Relaxed structures from a DFT study of these cases:
- tetraisopropoxohafnium adsorbed on bare TiN(100)
- the reaction Hf(OiPr)4 → C12H27HfO4* + H* (by C-H scission, with the H going to the surface's N; Hf(OiPr)4 = tetraisopropoxohafnium) on bare TiN(100)
- the reaction Hf(OiPr)4 → C12H27HfO4* + H* (by C-H scission, on the surface's metal atoms; Hf(OiPr)4 = tetraisopropoxohafnium) on bare TiN(100)
- the reaction Hf(OiPr)4 → Hf(OiPr)3* + OiPr* (Hf(OiPr)4 = tetraisopropoxohafnium) on bare TiN(100)

They can include metastable forms and reference structures, such as a clean host or a free molecule. Learned potentials proposed many of the starting structures, and made any amorphous part.

A slab (C12H28HfN80O4Ti80), relaxed in r2SCAN+rVV10 with the first 80 atoms held:
205
Lattice="13.3585 0 0 0 13.3585 0 0 0 30" pbc="T T F"
N 0 0 6
N 6.679 0 6
Ti 4.676 0.668 6
Ti 11.355 0.668 6
N 2.672 1.336 6
N 9.351 1.336 6
Ti 0.668 2.004 6
Ti 7.347 2.004 6
N 5.343 2.672 6
N 12.023 2.672 6
Ti 3.34 3.34 6
Ti 10.019 3.34 6
N 1.336 4.008 6
N 8.015 4.008 6
Ti 6.011 4.676 6
Ti 12.691 4.676 6
N 4.008 5.343 6
N 10.687 5.343 6
Ti 2.004 6.011 6
Ti 8.683 6.011 6
N 0 6.679 6
N 6.679 6.679 6
Ti 4.676 7.347 6
Ti 11.355 7.347 6
N 2.672 8.015 6
N 9.351 8.015 6
Ti 0.668 8.683 6
Ti 7.347 8.683 6
N 5.343 9.351 6
N 12.023 9.351 6
Ti 3.34 10.019 6
Ti 10.019 10.019 6
N 1.336 10.687 6
N 8.015 10.687 6
Ti 6.011 11.355 6
Ti 12.691 11.355 6
N 4.008 12.023 6
N 10.687 12.023 6
Ti 2.004 12.691 6
Ti 8.683 12.691 6
Ti 0 0 8.112
Ti 6.679 0 8.112
N 4.676 0.668 8.112
N 11.355 0.668 8.112
Ti 2.672 1.336 8.112
Ti 9.351 1.336 8.112
N 0.668 2.004 8.112
N 7.347 2.004 8.112
Ti 5.343 2.672 8.112
Ti 12.023 2.672 8.112
N 3.34 3.34 8.112
N 10.019 3.34 8.112
Ti 1.336 4.008 8.112
Ti 8.015 4.008 8.112
N 6.011 4.676 8.112
N 12.691 4.676 8.112
Ti 4.008 5.343 8.112
Ti 10.687 5.343 8.112
N 2.004 6.011 8.112
N 8.683 6.011 8.112
Ti 0 6.679 8.112
Ti 6.679 6.679 8.112
N 4.676 7.347 8.112
N 11.355 7.347 8.112
Ti 2.672 8.015 8.112
Ti 9.351 8.015 8.112
N 0.668 8.683 8.112
N 7.347 8.683 8.112
Ti 5.343 9.351 8.112
Ti 12.023 9.351 8.112
N 3.34 10.019 8.112
N 10.019 10.019 8.112
Ti 1.336 10.687 8.112
Ti 8.015 10.687 8.112
N 6.011 11.355 8.112
N 12.691 11.355 8.112
Ti 4.008 12.023 8.112
Ti 10.687 12.023 8.112
N 2.004 12.691 8.112
N 8.683 12.691 8.112
N 0 0.001 10.236
N 6.68 0.002 10.236
Ti 4.656 0.674 10.227
Ti 11.356 0.669 10.222
N 9.355 1.334 10.234
Ti 0.694 2.014 10.227
Ti 7.355 2.002 10.214
N 12.028 2.67 10.234
Ti 10.02 3.341 10.217
N 8.013 4.009 10.235
Ti 5.992 4.681 10.228
Ti 12.714 4.668 10.235
N 10.692 5.344 10.237
Ti 2.02 5.988 10.229
Ti 8.678 6.013 10.218
N 0.002 6.678 10.238
N 6.679 6.681 10.232
Ti 4.67 7.325 10.235
Ti 11.347 7.354 10.221
N 2.67 8.015 10.235
N 9.349 8.015 10.235
Ti 0.665 8.679 10.216
Ti 7.352 8.684 10.227
N 5.344 9.349 10.234
N 12.023 9.349 10.235
Ti 3.343 10.025 10.22
Ti 10.02 10.018 10.221
N 1.336 10.689 10.234
N 8.015 10.686 10.237
Ti 12.684 11.347 10.221
Ti 6.014 11.361 10.219
N 4.009 12.022 10.231
N 10.689 12.023 10.236
Ti 2.013 12.711 10.235
Ti 8.69 12.683 10.223
N 2.675 1.342 10.261
N 5.337 2.673 10.256
N 1.337 4.008 10.253
N 4.007 5.336 10.262
Ti 3.324 3.345 10.383
Ti 9.353 1.335 12.229
Ti 12.005 2.657 12.225
Ti 8.038 4.019 12.226
Ti 10.689 5.346 12.226
Ti 6.698 6.677 12.234
Ti 13.35 6.7 12.225
Ti 2.656 8.034 12.228
Ti 9.352 8.014 12.233
Ti 5.345 9.348 12.223
Ti 12.024 9.352 12.232
Ti 1.336 10.69 12.222
Ti 8.014 10.687 12.234
Ti 4.028 12.011 12.235
Ti 10.685 12.024 12.233
Ti 6.693 13.342 12.226
Ti 13.337 13.353 12.228
N 0.642 1.985 12.344
Ti 5.434 2.641 12.251
N 4.703 0.651 12.358
N 11.351 0.662 12.39
Ti 2.638 1.237 12.376
N 7.362 1.999 12.384
N 10.022 3.34 12.391
Ti 1.261 4.025 12.361
N 6.042 4.674 12.361
N 12.662 4.69 12.365
Ti 4.037 5.442 12.376
N 1.988 6.04 12.352
N 8.69 6.013 12.389
N 4.686 7.379 12.366
N 11.352 7.353 12.391
N 0.663 8.688 12.388
N 7.353 8.687 12.389
N 3.34 10.019 12.387
N 10.019 10.019 12.387
N 6.02 11.351 12.388
N 12.686 11.35 12.388
N 1.993 12.658 12.365
N 8.687 12.686 12.393
N 3.352 3.335 12.505
O 2.69 1.358 14.491
O 1.318 3.978 14.519
O 3.991 5.316 14.489
Hf 3.258 3.36 14.597
H 6.127 7.17 14.598
H 3.287 11.95 14.596
H 12.001 3.716 14.653
H 3.847 8.073 14.729
H 0.918 12.623 14.745
H 0.196 5.583 15.101
H 6.825 3.19 15.184
H 6.501 5.534 15.221
H 4.577 13.051 15.175
C 5.942 6.453 15.407
C 3.588 12.644 15.393
C 2.569 0.407 15.54
H 6.479 1.492 15.521
C 0.45 4.575 15.47
C 4.453 6.16 15.534
C 12.533 3.761 15.605
H 2.556 7.203 15.583
C 3.623 7.436 15.59
C 1.143 13.243 15.618
H 0.435 0.714 15.65
H 12.767 2.746 15.934
C 6.701 2.457 15.987
O 4.379 3.02 16.165
H 11.862 4.218 16.337
H 6.32 6.912 16.323
H 3.646 12.055 16.312
H 2.799 0.94 16.475
H 7.646 2.372 16.53
H 4.309 5.607 16.474
H 3.849 8.005 16.495
H 1.002 12.628 16.511
H 2.078 5.285 16.716
C 1.163 4.695 16.807
C 5.561 2.868 16.905
H 1.427 3.7 17.184
H 5.812 3.841 17.36
H 0.524 5.177 17.55
H 5.123 0.875 17.592
C 5.343 1.856 18.02
H 6.232 1.768 18.648
H 4.503 2.157 18.648

A slab (C12H28HfN80O4Ti80), relaxed in r2SCAN+rVV10 with the first 80 atoms held:
205
Lattice="13.3585 0 0 0 13.3585 0 0 0 30" pbc="T T F"
N 0 0 6
N 6.679 0 6
Ti 4.676 0.668 6
Ti 11.355 0.668 6
N 2.672 1.336 6
N 9.351 1.336 6
Ti 0.668 2.004 6
Ti 7.347 2.004 6
N 5.343 2.672 6
N 12.023 2.672 6
Ti 3.34 3.34 6
Ti 10.019 3.34 6
N 1.336 4.008 6
N 8.015 4.008 6
Ti 6.011 4.676 6
Ti 12.691 4.676 6
N 4.008 5.343 6
N 10.687 5.343 6
Ti 2.004 6.011 6
Ti 8.683 6.011 6
N 0 6.679 6
N 6.679 6.679 6
Ti 4.676 7.347 6
Ti 11.355 7.347 6
N 2.672 8.015 6
N 9.351 8.015 6
Ti 0.668 8.683 6
Ti 7.347 8.683 6
N 5.343 9.351 6
N 12.023 9.351 6
Ti 3.34 10.019 6
Ti 10.019 10.019 6
N 1.336 10.687 6
N 8.015 10.687 6
Ti 6.011 11.355 6
Ti 12.691 11.355 6
N 4.008 12.023 6
N 10.687 12.023 6
Ti 2.004 12.691 6
Ti 8.683 12.691 6
Ti 0 0 8.112
Ti 6.679 0 8.112
N 4.676 0.668 8.112
N 11.355 0.668 8.112
Ti 2.672 1.336 8.112
Ti 9.351 1.336 8.112
N 0.668 2.004 8.112
N 7.347 2.004 8.112
Ti 5.343 2.672 8.112
Ti 12.023 2.672 8.112
N 3.34 3.34 8.112
N 10.019 3.34 8.112
Ti 1.336 4.008 8.112
Ti 8.015 4.008 8.112
N 6.011 4.676 8.112
N 12.691 4.676 8.112
Ti 4.008 5.343 8.112
Ti 10.687 5.343 8.112
N 2.004 6.011 8.112
N 8.683 6.011 8.112
Ti 0 6.679 8.112
Ti 6.679 6.679 8.112
N 4.676 7.347 8.112
N 11.355 7.347 8.112
Ti 2.672 8.015 8.112
Ti 9.351 8.015 8.112
N 0.668 8.683 8.112
N 7.347 8.683 8.112
Ti 5.343 9.351 8.112
Ti 12.023 9.351 8.112
N 3.34 10.019 8.112
N 10.019 10.019 8.112
Ti 1.336 10.687 8.112
Ti 8.015 10.687 8.112
N 6.011 11.355 8.112
N 12.691 11.355 8.112
Ti 4.008 12.023 8.112
Ti 10.687 12.023 8.112
N 2.004 12.691 8.112
N 8.683 12.691 8.112
N 13.356 0.001 10.243
Ti 4.689 0.66 10.226
Ti 11.374 0.659 10.232
N 9.353 1.336 10.239
Ti 0.675 1.989 10.227
Ti 7.331 1.978 10.214
N 5.343 2.673 10.235
N 12.021 2.673 10.237
Ti 3.333 3.318 10.236
Ti 10.01 3.347 10.224
N 1.336 4.006 10.237
N 8.012 4 10.238
Ti 6.019 4.676 10.228
Ti 12.693 4.677 10.226
N 4.009 5.336 10.236
N 10.687 5.341 10.236
Ti 2.008 6.013 10.222
Ti 8.685 6.016 10.224
N -0.001 6.677 10.236
N 6.68 6.677 10.235
Ti 4.678 7.343 10.216
Ti 11.349 7.341 10.223
N 2.673 8.012 10.234
N 9.351 8.017 10.237
Ti 0.666 8.678 10.214
Ti 7.349 8.677 10.224
N 5.348 9.356 10.236
N 12.022 9.351 10.24
Ti 3.335 10.019 10.219
Ti 10.019 10.019 10.223
N 8.018 10.683 10.234
Ti 6.031 11.38 10.211
Ti 12.708 11.364 10.222
N 10.681 12.023 10.234
Ti 8.651 12.697 10.216
N 6.679 0.001 10.266
N 2.68 1.336 10.259
N 1.341 10.695 10.264
N 4.001 12.022 10.256
Ti 1.991 12.714 10.374
Ti 9.35 1.332 12.226
Ti 5.359 2.67 12.234
Ti 12.014 2.69 12.227
Ti 1.325 4.019 12.23
Ti 8.02 4.011 12.23
Ti 4.01 5.343 12.226
Ti 10.689 5.345 12.234
Ti 0.002 6.68 12.232
Ti 6.68 6.678 12.232
Ti 2.685 8 12.232
Ti 9.353 8.016 12.236
Ti 5.342 9.323 12.222
Ti 12.011 9.345 12.234
Ti 8.011 10.685 12.231
Ti 10.683 12.002 12.217
Ti 13.283 0.024 12.333
N 4.695 0.663 12.333
Ti 1.325 10.606 12.283
Ti 4.086 11.985 12.25
N 8.697 12.685 12.34
N 11.324 0.677 12.368
Ti 2.699 1.398 12.366
N 0.659 2.025 12.363
N 7.355 2.017 12.357
N 10.016 3.344 12.391
N 3.348 3.365 12.362
N 6.017 4.677 12.389
N 12.687 4.678 12.393
N 2.004 6.009 12.391
N 8.683 6.011 12.39
N 4.681 7.34 12.391
N 11.352 7.344 12.39
N 0.669 8.672 12.397
N 7.349 8.677 12.388
N 3.356 9.996 12.372
N 10.017 10.014 12.391
N 6.015 11.332 12.352
N 12.669 11.334 12.364
Ti 6.691 0.019 12.537
N 1.998 12.704 12.459
O 6.747 13.277 14.407
O 2.754 1.199 14.501
O 13.32 13.277 14.515
H 4.741 3.169 14.629
H 7.652 11.441 14.645
Hf 1.886 12.732 14.569
H 11.317 12.965 14.688
H 2.41 3.89 14.828
H 11.824 1.982 15.15
H 3.679 9.489 15.116
H 5.258 1.541 15.185
C 7.221 12.276 15.248
C 12.162 13.219 15.345
C 4.642 2.413 15.42
H 5.298 11.327 15.386
H 2.017 9.021 15.488
H 9.136 13.219 15.479
C 3.182 2.031 15.588
H 1.22 2.932 15.737
C 2.267 3.239 15.696
C 11.907 1.231 15.94
C 2.983 9.285 15.932
H 12.498 11.172 15.914
O 2.405 11.617 16.052
C 6.072 11.702 16.061
C 8.342 12.827 16.118
H 5.019 2.872 16.337
C 12.316 12.137 16.393
H 10.978 1.236 16.515
H 3.086 1.429 16.506
H 3.351 8.433 16.508
H 12.728 1.515 16.603
H 2.501 3.818 16.591
H 7.962 0.287 16.735
H 6.404 10.884 16.706
H 5.629 12.486 16.682
C 2.826 10.508 16.82
H 8.76 12.055 16.769
H 11.411 12.061 16.998
H 13.158 12.356 17.056
H 3.803 10.761 17.251
H 0.863 9.989 17.545
C 1.839 10.268 17.949
H 2.188 9.461 18.596
H 1.72 11.169 18.554
